Relaxed surfaces of Pb2Ni3O8 (C2/m)

Miller indices refer to the conventional cell with roughly a = 11.7 Å, b = 5.7 Å, c = 4.9 Å, beta = 108.0°. A slab's termination, or an adsorbate's site, needn't be the most stable one. Unless it was free, the lattice is the bulk crystal's, which may come from another functional.

A (201) slab (24 Ni, 64 O and 16 Pb atoms), relaxed in r2SCAN+U:
104
Lattice="9.5675 0 0 3.4275 10.9281 0 0 0 26.939" pbc="T T F"
O 7.931 5.091 7.661
O 7.542 1.91 7.826
O 8.96 8.054 7.801
Ni 8.751 0.67 8.238
O 3.827 1.768 8.33
O 5.43 7.297 8.278
O 4.125 10.702 8.481
Pb 7.475 6.853 8.581
O 4.756 4.502 8.664
Ni 4.78 8.965 8.74
O 6.403 9.947 8.696
Ni 2.28 0.781 8.765
O 1.621 2.481 8.801
Ni 3.161 3.502 8.805
O 2.453 5.184 8.785
Ni 3.967 6.209 8.779
O 3.256 7.922 8.754
O 10.882 10.552 8.838
Pb 5.808 1.122 8.872
Pb 8.571 3.62 9.07
Pb 10.522 8.378 9.264
O 6.19 2.758 10.261
O 6.925 5.251 10.268
O 7.71 8.168 10.345
O 8.512 10.631 10.321
Ni 5.27 4.377 10.447
Ni 6.851 9.814 10.493
O 2.527 0.517 10.631
O 3.61 3.526 10.611
O 4.339 5.979 10.604
O 5.166 9.021 10.628
Pb 9.385 0.046 11.554
O 7.195 0.74 11.599
Pb 11.144 5.508 11.57
O 8.962 6.213 11.574
O 8.242 3.418 11.757
O 9.909 8.903 11.758
Ni 6.631 2.432 12.049
Ni 7.5 5.168 12.036
Ni 8.307 7.881 12.063
Ni 9.159 10.631 12.062
Pb 2.978 2.063 12.152
O 5.869 4.189 12.244
Pb 4.723 7.504 12.166
O 7.512 9.627 12.296
O 5.129 1.414 12.526
O 6.864 6.834 12.568
O 10.613 4.002 13.148
O 9.86 1.562 13.155
O 11.546 7.045 13.159
O 12.326 9.474 13.158
Ni 8.961 3.188 13.47
Ni 10.654 8.665 13.469
O 7.289 2.379 13.781
O 8.069 4.808 13.78
O 9.002 7.851 13.791
O 9.755 10.29 13.784
O 3.184 5.018 14.371
O 4.918 10.438 14.413
O 2.535 2.225 14.643
O 4.178 7.664 14.695
Pb 5.325 4.349 14.773
Pb 7.069 9.79 14.787
Ni 0.888 1.222 14.877
Ni 1.74 3.971 14.876
Ni 2.548 6.685 14.903
Ni 3.416 9.421 14.89
O 9.706 2.949 15.181
O 11.373 8.435 15.182
O 8.993 0.185 15.34
Pb 6.802 0.879 15.385
O 10.653 5.64 15.365
Pb 8.471 6.345 15.369
O 4.092 0.408 16.308
O 4.881 2.832 16.311
O 5.709 5.874 16.335
O 6.437 8.327 16.328
Ni 3.197 2.039 16.446
Ni 4.777 7.476 16.492
O 1.535 1.221 16.618
O 2.337 3.684 16.594
O 3.122 6.601 16.671
O 3.857 9.095 16.678
Pb 9.093 3.475 17.675
Pb 11.044 8.233 17.869
O 8.733 1.3 18.101
Ni 6.887 8.35 18.134
O 8.426 9.371 18.138
Pb 4.24 10.73 18.067
Ni 4.34 0.144 18.174
O 3.645 1.906 18.243
Ni 5.268 2.888 18.199
O 6.791 3.931 18.185
Ni 6.08 5.644 18.16
O 7.595 6.668 18.155
O 5.292 7.35 18.275
Pb 2.573 4.999 18.358
O 5.922 1.15 18.458
O 6.221 10.084 18.609
Ni 7.437 0.254 18.701
O 4.617 4.556 18.661
O 10.655 3.798 19.138
O 12.073 9.943 19.113
O 11.684 6.761 19.278
